Relaxed crystal structures

Y3Ta2N6 (I4/mmm), relaxed in r2SCAN:
{"group": "I4/mmm", "cell": {"a": 3.992, "c": 18.95}, "sites": [["Y", "2a", 0, 0, 0], ["Y", "4e", 0, 0, 0.1793], ["Ta", "4e", 0, 0, 0.399], ["N", "4e", 0, 0, 0.2972], ["N", "8g", 0, 0.5, 0.0834]]}

Sc3Ta2N6 (C2/m), relaxed in r2SCAN:
{"group": "C2/m", "cell": {"a": 5.417, "b": 9.337, "c": 5.373, "beta": 109.66}, "sites": [["Ta", "4g", 0, 0.1684, 0], ["Sc", "2c", 0, 0, 0.5], ["Sc", "4h", 0, 0.6586, 0.5], ["N", "4i", 0.2241, 0, 0.2441], ["N", "8j", 0.2614, 0.3211, 0.2432]]}

Y3V2N6 (I4/mmm), relaxed in r2SCAN:
{"group": "I4/mmm", "cell": {"a": 3.788, "c": 18.702}, "sites": [["Y", "2a", 0, 0, 0], ["Y", "4e", 0, 0, 0.1768], ["V", "4e", 0, 0, 0.3965], ["N", "4e", 0, 0, 0.3012], ["N", "8g", 0, 0.5, 0.085]]}

Lu3Ta2N6 (I4/mmm), relaxed in r2SCAN:
{"group": "I4/mmm", "cell": {"a": 3.968, "c": 18.516}, "sites": [["Lu", "2a", 0, 0, 0], ["Lu", "4e", 0, 0, 0.1784], ["Ta", "4e", 0, 0, 0.3988], ["N", "4e", 0, 0, 0.2951], ["N", "8g", 0, 0.5, 0.0826]]}

Gd3Ta2N6 (I4/mmm), relaxed in r2SCAN:
{"group": "I4/mmm", "cell": {"a": 4.005, "c": 19.201}, "sites": [["Gd", "2a", 0, 0, 0], ["Gd", "4e", 0, 0, 0.1798], ["Ta", "4e", 0, 0, 0.3992], ["N", "4e", 0, 0, 0.2984], ["N", "8g", 0, 0.5, 0.0839]]}

Gd3Nb2N6 (I4/mmm), relaxed in r2SCAN:
{"group": "I4/mmm", "cell": {"a": 4.007, "c": 19.186}, "sites": [["Gd", "2a", 0, 0, 0], ["Gd", "4e", 0, 0, 0.179], ["Nb", "4e", 0, 0, 0.3983], ["N", "4e", 0, 0, 0.2978], ["N", "8g", 0, 0.5, 0.0831]]}
